Relaxed structures from a DFT study of AlMe3 adsorbed on bare θ-TaN(0001), ending in Ta

They can include metastable forms and reference structures, such as a clean host or a free molecule. Learned potentials proposed many of the starting structures, and made any amorphous part.

A slab (AlC3H9N36Ta48), relaxed in r2SCAN+rVV10 with the first 36 atoms held:
97
Lattice="10.1499 0 0 -5.0749 8.79 0 0 0 30" pbc="T T F"
Ta 0 0 5
Ta 5.075 0 5
Ta 2.537 1.465 5
Ta 7.612 1.465 5
Ta 0 2.93 5
Ta 5.075 2.93 5
Ta -2.537 4.395 5
Ta 2.537 4.395 5
Ta 0 5.86 5
Ta 5.075 5.86 5
Ta -2.537 7.325 5
Ta 2.537 7.325 5
N 3.383 0 6.44
N 8.458 0 6.44
N 0.846 1.465 6.44
N 5.921 1.465 6.44
N -1.692 2.93 6.44
N 3.383 2.93 6.44
N 0.846 4.395 6.44
N 5.921 4.395 6.44
N -1.692 5.86 6.44
N 3.383 5.86 6.44
N -4.229 7.325 6.44
N 0.846 7.325 6.44
Ta 0 0 7.88
Ta 5.075 0 7.88
Ta 2.537 1.465 7.88
Ta 7.612 1.465 7.88
Ta 0 2.93 7.88
Ta 5.075 2.93 7.88
Ta -2.537 4.395 7.88
Ta 2.537 4.395 7.88
Ta 0 5.86 7.88
Ta 5.075 5.86 7.88
Ta -2.537 7.325 7.88
Ta 2.537 7.325 7.88
N 0.845 1.463 9.321
N 5.919 1.465 9.324
N 3.385 2.93 9.324
N 8.456 2.931 9.324
N 0.845 4.396 9.323
N 5.919 4.397 9.326
N -1.69 5.857 9.325
N 3.385 5.859 9.325
N 0.845 7.323 9.324
N 5.919 7.322 9.322
N -1.692 8.789 9.32
N 3.381 8.789 9.323
Ta 5.074 -0.001 10.765
Ta 2.539 1.463 10.762
Ta 7.611 1.467 10.767
Ta -0.001 2.93 10.764
Ta 5.075 2.932 10.775
Ta 2.538 4.394 10.768
Ta 7.61 4.397 10.772
Ta 0.001 5.86 10.775
Ta 5.074 5.861 10.776
Ta -2.538 7.324 10.762
Ta 2.539 7.324 10.769
Ta 5.071 8.785 10.764
N 3.386 0.001 12.172
N 8.447 0.005 12.185
N 0.85 1.445 12.166
N 5.918 1.464 12.187
N -1.683 2.92 12.178
N 3.382 2.925 12.185
N 0.846 4.391 12.189
N 5.908 4.409 12.203
N -1.687 5.87 12.198
N 3.375 5.862 12.189
N -4.233 7.332 12.177
N 0.848 7.322 12.188
Ta 0.012 0.026 13.64
Ta 5.092 0.019 13.638
Ta 2.549 1.456 13.64
Ta 7.607 1.463 13.645
Ta 0.028 2.864 13.62
Ta -2.533 4.392 13.64
Ta 2.526 4.387 13.638
Ta 2.484 7.326 13.643
Ta -2.532 7.378 13.634
Ta 5.096 2.942 13.659
Ta 0.014 5.856 13.67
Ta 5.03 5.89 13.709
H -0.791 4.228 14.577
C -1.94 5.906 15.253
H 4.414 7.071 15.34
H -2.382 6.861 15.68
Al 6.339 4.822 15.965
H -1.106 5.73 15.956
C 5.039 6.431 16.077
H 5.643 7.183 16.596
H 4.265 6.064 16.757
C 6.399 4.008 17.737
H 7.233 3.307 17.816
H 5.479 3.448 17.927
H 6.502 4.754 18.53

A slab (AlC3H9N36Ta48), relaxed in r2SCAN+rVV10 with the first 36 atoms held:
97
Lattice="10.1499 0 0 -5.0749 8.79 0 0 0 30" pbc="T T F"
Ta 0 0 5
Ta 5.075 0 5
Ta 2.537 1.465 5
Ta 7.612 1.465 5
Ta 0 2.93 5
Ta 5.075 2.93 5
Ta -2.537 4.395 5
Ta 2.537 4.395 5
Ta 0 5.86 5
Ta 5.075 5.86 5
Ta -2.537 7.325 5
Ta 2.537 7.325 5
N 3.383 0 6.44
N 8.458 0 6.44
N 0.846 1.465 6.44
N 5.921 1.465 6.44
N -1.692 2.93 6.44
N 3.383 2.93 6.44
N 0.846 4.395 6.44
N 5.921 4.395 6.44
N -1.692 5.86 6.44
N 3.383 5.86 6.44
N -4.229 7.325 6.44
N 0.846 7.325 6.44
Ta 0 0 7.88
Ta 5.075 0 7.88
Ta 2.537 1.465 7.88
Ta 7.612 1.465 7.88
Ta 0 2.93 7.88
Ta 5.075 2.93 7.88
Ta -2.537 4.395 7.88
Ta 2.537 4.395 7.88
Ta 0 5.86 7.88
Ta 5.075 5.86 7.88
Ta -2.537 7.325 7.88
Ta 2.537 7.325 7.88
N 3.381 0.002 9.324
N 8.459 0 9.322
N 0.849 1.463 9.325
N 5.918 1.467 9.322
N -1.69 2.928 9.319
N 3.381 2.925 9.329
N 0.846 4.392 9.321
N 5.918 4.393 9.323
N -1.691 5.86 9.319
N 3.384 5.859 9.322
N 0.844 7.326 9.32
N 5.919 7.323 9.323
Ta 0.003 0 10.771
Ta 5.07 0.005 10.768
Ta 2.54 1.465 10.787
Ta 7.614 1.466 10.764
Ta 0.002 2.927 10.77
Ta 5.07 2.924 10.777
Ta 2.535 4.394 10.769
Ta 7.612 4.392 10.76
Ta 0 5.86 10.761
Ta 5.076 5.859 10.772
Ta -2.54 7.323 10.765
Ta 2.538 7.328 10.762
N 8.46 0.003 12.179
N 0.852 1.46 12.205
N 5.927 1.469 12.19
N 3.384 2.927 12.212
N 8.458 2.925 12.174
N 0.828 4.395 12.175
N 5.922 4.388 12.184
N -1.69 5.855 12.169
N 3.39 5.879 12.175
N 0.835 7.338 12.173
N 5.919 7.315 12.188
N -1.691 8.777 12.187
Ta 7.614 1.499 13.637
Ta 0.019 2.922 13.641
Ta -2.504 4.384 13.623
Ta 2.538 4.448 13.622
Ta -0.001 5.873 13.64
Ta -2.53 7.279 13.632
Ta 2.505 7.362 13.632
Ta 0.023 8.777 13.637
Ta 5.063 8.765 13.64
Ta 2.506 1.369 13.749
Ta 5.102 2.987 13.679
Ta 5.04 5.816 13.66
H 4.193 7.319 14.696
C 4.031 4.221 15.267
H 3.23 0.413 15.575
H 4.626 3.315 15.641
Al 1.98 3.095 15.904
C 2.892 1.291 16.203
H 4.1 4.86 16.155
H 3.794 1.537 16.771
H 2.161 0.829 16.873
C 1.297 3.711 17.628
H 1.083 4.782 17.61
H 0.361 3.197 17.867
H 1.998 3.512 18.445

A slab (AlC3H9N36Ta48), relaxed in r2SCAN+rVV10 with the first 36 atoms held:
97
Lattice="10.1499 0 0 -5.0749 8.79 0 0 0 30" pbc="T T F"
Ta 0 0 5
Ta 5.075 0 5
Ta 2.537 1.465 5
Ta 7.612 1.465 5
Ta 0 2.93 5
Ta 5.075 2.93 5
Ta -2.537 4.395 5
Ta 2.537 4.395 5
Ta 0 5.86 5
Ta 5.075 5.86 5
Ta -2.537 7.325 5
Ta 2.537 7.325 5
N 3.383 0 6.44
N 8.458 0 6.44
N 0.846 1.465 6.44
N 5.921 1.465 6.44
N -1.692 2.93 6.44
N 3.383 2.93 6.44
N 0.846 4.395 6.44
N 5.921 4.395 6.44
N -1.692 5.86 6.44
N 3.383 5.86 6.44
N -4.229 7.325 6.44
N 0.846 7.325 6.44
Ta 0 0 7.88
Ta 5.075 0 7.88
Ta 2.537 1.465 7.88
Ta 7.612 1.465 7.88
Ta 0 2.93 7.88
Ta 5.075 2.93 7.88
Ta -2.537 4.395 7.88
Ta 2.537 4.395 7.88
Ta 0 5.86 7.88
Ta 5.075 5.86 7.88
Ta -2.537 7.325 7.88
Ta 2.537 7.325 7.88
N 3.382 0.001 9.324
N 0.847 1.464 9.324
N 5.919 1.467 9.325
N 3.386 2.93 9.326
N 8.458 2.928 9.322
N 0.848 4.394 9.324
N 5.919 4.392 9.322
N -1.693 5.859 9.321
N 3.38 5.86 9.325
N 0.847 7.324 9.323
N 5.92 7.324 9.32
N 3.382 8.788 9.324
Ta 5.073 0 10.768
Ta 2.539 1.466 10.775
Ta 7.611 1.466 10.769
Ta 0.002 2.929 10.766
Ta 5.076 2.93 10.777
Ta 2.54 4.394 10.773
Ta 7.609 4.389 10.764
Ta 0 5.86 10.763
Ta 5.074 5.86 10.763
Ta -2.54 7.325 10.762
Ta 2.537 7.326 10.775
Ta -5.075 8.789 10.765
N 8.454 0 12.188
N 0.846 1.462 12.186
N 5.926 1.46 12.189
N -1.681 2.923 12.184
N 3.401 2.926 12.204
N 0.833 4.397 12.178
N 5.929 4.395 12.177
N -1.711 5.854 12.166
N 3.39 5.869 12.198
N -4.229 7.328 12.172
N 0.842 7.323 12.188
N -1.695 8.787 12.185
Ta 0.008 0.023 13.638
Ta 7.639 1.419 13.643
Ta 0 2.924 13.645
Ta -2.519 4.419 13.639
Ta 2.531 4.397 13.64
Ta -0.069 5.852 13.62
Ta 5.119 5.891 13.634
Ta -2.55 7.33 13.64
Ta -0.001 8.777 13.638
Ta 2.536 1.488 13.659
Ta 5.124 2.907 13.711
Ta 2.527 7.334 13.671
H 1.518 5.825 14.58
C 3.547 5.667 15.252
H 6.442 2.958 15.35
H 4.593 5.752 15.684
Al 3.538 3.501 15.967
H 2.978 6.301 15.956
C 5.577 3.175 16.088
H 5.93 4.068 16.613
H 5.643 2.317 16.764
C 2.778 3.149 17.73
H 1.744 3.498 17.779
H 2.771 2.073 17.929
H 3.342 3.63 18.533

A slab (AlC3H9N36Ta48), relaxed in rev-vdW-DF2 with the first 36 atoms held:
97
Lattice="10.1844 0 0 -5.0922 8.8199 0 0 0 30.102" pbc="T T F"
Ta 0 0 5.017
Ta 5.092 0 5.017
Ta 2.546 1.47 5.017
Ta 7.638 1.47 5.017
Ta 0 2.94 5.017
Ta 5.092 2.94 5.017
Ta -2.546 4.41 5.017
Ta 2.546 4.41 5.017
Ta 0 5.88 5.017
Ta 5.092 5.88 5.017
Ta -2.546 7.35 5.017
Ta 2.546 7.35 5.017
N 3.394 0 6.462
N 8.487 0 6.462
N 0.849 1.47 6.462
N 5.941 1.47 6.462
N -1.698 2.94 6.462
N 3.395 2.94 6.462
N 0.849 4.41 6.462
N 5.941 4.41 6.462
N -1.698 5.88 6.462
N 3.394 5.88 6.462
N -4.243 7.35 6.462
N 0.849 7.35 6.462
Ta 0 0 7.907
Ta 5.092 0 7.907
Ta 2.546 1.47 7.907
Ta 7.638 1.47 7.907
Ta 0 2.94 7.907
Ta 5.092 2.94 7.907
Ta -2.546 4.41 7.907
Ta 2.546 4.41 7.907
Ta 0 5.88 7.907
Ta 5.092 5.88 7.907
Ta -2.546 7.35 7.907
Ta 2.546 7.35 7.907
N 3.394 0 9.361
N 8.486 0 9.351
N 0.852 1.469 9.354
N 5.938 1.466 9.354
N -1.698 2.94 9.353
N 3.393 2.936 9.354
N 0.849 4.409 9.351
N 5.941 4.41 9.351
N -1.699 5.883 9.354
N 3.394 5.88 9.353
N -4.24 7.35 9.354
N 0.846 7.353 9.354
Ta 0.005 0 10.802
Ta 5.088 0 10.818
Ta 2.547 1.467 10.818
Ta 7.636 1.468 10.799
Ta 0.003 2.94 10.8
Ta 5.09 2.937 10.801
Ta -2.548 4.413 10.8
Ta 2.545 4.407 10.799
Ta -0.002 5.884 10.802
Ta 5.095 5.88 10.8
Ta -2.545 7.352 10.818
Ta 2.544 7.353 10.8
N 0.846 1.472 12.225
N 5.943 1.469 12.223
N 3.393 2.941 12.223
N 8.486 2.939 12.203
N 0.846 4.412 12.21
N 5.939 4.407 12.212
N -1.699 5.876 12.224
N 3.394 5.879 12.203
N 0.851 7.349 12.225
N 5.938 7.347 12.224
N 3.398 8.819 12.21
N 3.394 -0.001 12.269
Ta 5.132 0 13.749
Ta 10.147 0 13.669
Ta 2.526 1.505 13.749
Ta 7.653 1.489 13.678
Ta -0.029 2.946 13.68
Ta 5.107 2.965 13.667
Ta 2.555 4.433 13.678
Ta 7.65 4.383 13.678
Ta 0.019 5.848 13.669
Ta 5.063 5.877 13.678
Ta -2.567 7.315 13.749
Ta 2.565 7.328 13.68
H 1.961 2.456 15.637
H -3.127 6.348 15.619
H 1.145 8.808 15.638
Al -1.7 8.818 15.902
C -2.684 7.112 16.343
C 2.397 1.689 16.358
C 0.263 8.802 16.359
H -1.997 6.495 16.944
H -3.561 7.398 16.946
H 5.546 0.88 16.969
H 1.518 1.396 16.955
H 3.079 2.303 16.968
H 0.448 7.894 16.956

A slab (AlC3H9N36Ta48), relaxed in vdW-DF2 with the first 36 atoms held:
97
Lattice="10.427 0 0 -5.2135 9.03 0 0 0 30.819" pbc="T T F"
Ta 0 0 5.137
Ta 5.214 0 5.137
Ta 2.606 1.505 5.137
Ta 7.82 1.505 5.137
Ta 0 3.01 5.137
Ta 5.214 3.01 5.137
Ta -2.606 4.515 5.137
Ta 2.606 4.515 5.137
Ta 0 6.02 5.137
Ta 5.213 6.02 5.137
Ta -2.606 7.525 5.137
Ta 2.606 7.525 5.137
N 3.475 0 6.616
N 8.689 0 6.616
N 0.869 1.505 6.616
N 6.083 1.505 6.616
N -1.738 3.01 6.616
N 3.475 3.01 6.616
N 0.869 4.515 6.616
N 6.083 4.515 6.616
N -1.738 6.02 6.616
N 3.475 6.02 6.616
N -4.345 7.525 6.616
N 0.869 7.525 6.616
Ta 0 0 8.095
Ta 5.214 0 8.095
Ta 2.606 1.505 8.095
Ta 7.82 1.505 8.095
Ta 0 3.01 8.095
Ta 5.214 3.01 8.095
Ta -2.606 4.515 8.095
Ta 2.606 4.515 8.095
Ta 0 6.02 8.095
Ta 5.213 6.02 8.095
Ta -2.606 7.525 8.095
Ta 2.606 7.525 8.095
N 3.475 -0.001 9.585
N 8.688 -0.001 9.573
N 0.872 1.504 9.577
N 6.079 1.501 9.577
N -1.738 3.009 9.575
N 3.474 3.005 9.577
N 0.869 4.514 9.573
N 6.082 4.515 9.573
N -1.739 6.023 9.577
N 3.475 6.019 9.575
N -4.341 7.525 9.577
N 0.866 7.527 9.577
Ta 0.006 0 11.06
Ta 5.21 -0.001 11.079
Ta 2.608 1.501 11.079
Ta 7.818 1.502 11.057
Ta 0.003 3.01 11.058
Ta 5.211 3.005 11.059
Ta -2.609 4.517 11.058
Ta 2.605 4.512 11.057
Ta -0.003 6.026 11.06
Ta 5.216 6.019 11.058
Ta -2.605 7.527 11.08
Ta 2.605 7.528 11.057
N 0.869 1.507 12.508
N 6.083 1.501 12.507
N 3.472 3.009 12.507
N 8.688 3.008 12.484
N 0.864 4.52 12.49
N 6.079 4.508 12.491
N -1.741 6.018 12.508
N 3.474 6.018 12.484
N 0.871 7.526 12.508
N 6.082 7.521 12.508
N 3.482 9.028 12.49
N -1.739 9.028 12.564
Ta 10.383 -0.001 14
Ta 7.835 1.522 14.008
Ta -0.029 3.015 14.01
Ta 5.23 3.04 13.999
Ta 2.614 4.536 14.008
Ta 7.831 4.488 14.009
Ta 0.021 5.982 14
Ta 5.184 6.016 14.009
Ta 2.625 7.503 14.01
Ta 5.255 -0.001 14.089
Ta 2.585 1.541 14.089
Ta -2.628 7.489 14.09
H 2.046 2.446 16.222
H -3.161 6.569 16.198
H 1.094 9.016 16.222
Al -1.74 9.028 16.323
C 2.487 1.681 16.891
C -2.719 7.332 16.87
C 0.211 9.016 16.892
H 5.564 0.879 17.509
H 1.642 1.346 17.501
H 3.191 2.249 17.508
H -2.013 6.761 17.482
H -3.565 7.658 17.484
H 0.343 8.117 17.502

A slab (AlC3H9N36Ta48), relaxed in rev-vdW-DF2 with the first 36 atoms held:
97
Lattice="10.1844 0 0 -5.0922 8.8199 0 0 0 30.102" pbc="T T F"
Ta 0 0 5.017
Ta 5.092 0 5.017
Ta 2.546 1.47 5.017
Ta 7.638 1.47 5.017
Ta 0 2.94 5.017
Ta 5.092 2.94 5.017
Ta -2.546 4.41 5.017
Ta 2.546 4.41 5.017
Ta 0 5.88 5.017
Ta 5.092 5.88 5.017
Ta -2.546 7.35 5.017
Ta 2.546 7.35 5.017
N 3.394 0 6.462
N 8.487 0 6.462
N 0.849 1.47 6.462
N 5.941 1.47 6.462
N -1.698 2.94 6.462
N 3.395 2.94 6.462
N 0.849 4.41 6.462
N 5.941 4.41 6.462
N -1.698 5.88 6.462
N 3.394 5.88 6.462
N -4.243 7.35 6.462
N 0.849 7.35 6.462
Ta 0 0 7.907
Ta 5.092 0 7.907
Ta 2.546 1.47 7.907
Ta 7.638 1.47 7.907
Ta 0 2.94 7.907
Ta 5.092 2.94 7.907
Ta -2.546 4.41 7.907
Ta 2.546 4.41 7.907
Ta 0 5.88 7.907
Ta 5.092 5.88 7.907
Ta -2.546 7.35 7.907
Ta 2.546 7.35 7.907
N 3.393 0.001 9.356
N 8.488 0.001 9.353
N 0.851 1.468 9.356
N 5.938 1.471 9.354
N -1.695 2.939 9.351
N 3.393 2.935 9.359
N 0.848 4.408 9.351
N 5.939 4.409 9.355
N -1.697 5.88 9.351
N 3.396 5.88 9.353
N 5.939 7.348 9.355
N 0.848 7.351 9.351
Ta 0.003 0 10.808
Ta 5.088 0.005 10.805
Ta 2.548 1.469 10.82
Ta 7.641 1.471 10.801
Ta 0.002 2.938 10.806
Ta 5.088 2.934 10.811
Ta 2.544 4.41 10.801
Ta 7.637 4.407 10.799
Ta 0 5.88 10.798
Ta 5.094 5.88 10.809
Ta -2.549 7.349 10.804
Ta 2.547 7.353 10.799
N 8.49 0.004 12.218
N 0.856 1.466 12.243
N 5.947 1.475 12.23
N -1.694 2.937 12.218
N 3.395 2.934 12.244
N 0.834 4.412 12.212
N 5.94 4.4 12.226
N -1.696 5.876 12.209
N 3.402 5.896 12.217
N 5.938 7.339 12.232
N 0.841 7.36 12.213
N -1.696 8.81 12.23
Ta 7.645 1.499 13.68
Ta 0.03 2.933 13.688
Ta 5.107 2.996 13.713
Ta -2.514 4.403 13.671
Ta 2.552 4.439 13.659
Ta 5.055 5.83 13.705
Ta -0.001 5.896 13.684
Ta -2.537 7.298 13.681
Ta 2.514 7.387 13.675
Ta 0.023 8.804 13.683
Ta 5.083 8.8 13.688
Ta 2.523 1.406 13.779
H 4.208 7.333 14.752
C 4.03 4.28 15.346
H 3.272 0.434 15.578
H 4.629 3.386 15.746
Al 2.106 3.171 15.984
H 4.252 5.048 16.112
C 2.95 1.31 16.237
H 3.873 1.535 16.799
H 2.225 0.831 16.914
C 1.297 3.723 17.688
H 1.063 4.798 17.682
H 0.354 3.18 17.862
H 1.962 3.517 18.541

A slab (AlC3H9N36Ta48), relaxed in vdW-DF2 with the first 36 atoms held:
97
Lattice="10.427 0 0 -5.2135 9.03 0 0 0 30.819" pbc="T T F"
Ta 0 0 5.137
Ta 5.214 0 5.137
Ta 2.606 1.505 5.137
Ta 7.82 1.505 5.137
Ta 0 3.01 5.137
Ta 5.214 3.01 5.137
Ta -2.606 4.515 5.137
Ta 2.606 4.515 5.137
Ta 0 6.02 5.137
Ta 5.213 6.02 5.137
Ta -2.606 7.525 5.137
Ta 2.606 7.525 5.137
N 3.475 0 6.616
N 8.689 0 6.616
N 0.869 1.505 6.616
N 6.083 1.505 6.616
N -1.738 3.01 6.616
N 3.475 3.01 6.616
N 0.869 4.515 6.616
N 6.083 4.515 6.616
N -1.738 6.02 6.616
N 3.475 6.02 6.616
N -4.345 7.525 6.616
N 0.869 7.525 6.616
Ta 0 0 8.095
Ta 5.214 0 8.095
Ta 2.606 1.505 8.095
Ta 7.82 1.505 8.095
Ta 0 3.01 8.095
Ta 5.214 3.01 8.095
Ta -2.606 4.515 8.095
Ta 2.606 4.515 8.095
Ta 0 6.02 8.095
Ta 5.213 6.02 8.095
Ta -2.606 7.525 8.095
Ta 2.606 7.525 8.095
N 3.474 0.002 9.579
N 0.872 1.503 9.581
N 6.08 1.506 9.575
N -1.736 3.009 9.573
N 3.473 3.007 9.585
N 0.871 4.513 9.578
N 6.079 4.515 9.577
N -1.736 6.021 9.574
N 3.475 6.017 9.58
N 0.869 7.526 9.575
N 6.08 7.524 9.578
N 3.476 9.029 9.578
Ta 0.001 -0.001 11.067
Ta 5.21 0.006 11.06
Ta 2.61 1.505 11.083
Ta 7.822 1.505 11.056
Ta 0.004 3.006 11.061
Ta 5.208 3.007 11.065
Ta 2.607 4.512 11.076
Ta 7.818 4.516 11.051
Ta 0.002 6.02 11.055
Ta 5.212 6.019 11.067
Ta -2.609 7.524 11.059
Ta 2.608 7.526 11.06
N 8.689 0.001 12.507
N 0.886 1.492 12.541
N 6.089 1.512 12.508
N 3.478 3.013 12.545
N 8.677 3.01 12.482
N 0.865 4.518 12.506
N 6.08 4.514 12.51
N -1.734 6.019 12.492
N 3.472 6.021 12.52
N 0.863 7.537 12.504
N 6.079 7.516 12.515
N -1.739 9.024 12.513
Ta 7.812 1.541 14.008
Ta -0.014 3.028 13.992
Ta 5.239 3.059 14.034
Ta -2.559 4.515 13.992
Ta 0.01 6.026 14.008
Ta 5.202 6.008 14.03
Ta -2.597 7.507 14.003
Ta 2.58 7.539 14.011
Ta 0.027 9.019 14.002
Ta 5.206 9.008 14.018
Ta 2.573 1.404 14.123
Ta 2.597 4.536 14.052
H 4.307 7.526 15.074
C 4.292 4.233 15.605
H 4.926 3.426 16.076
H 3.756 0.966 16.298
Al 1.193 2.314 16.366
H 3.883 4.719 16.491
C 2.912 1.342 16.889
H 2.566 0.49 17.48
H 3.345 2.096 17.559
H -0.708 3.351 17.806
C 0.22 2.819 18.018
H -0.021 1.922 18.597
H 0.851 3.461 18.643
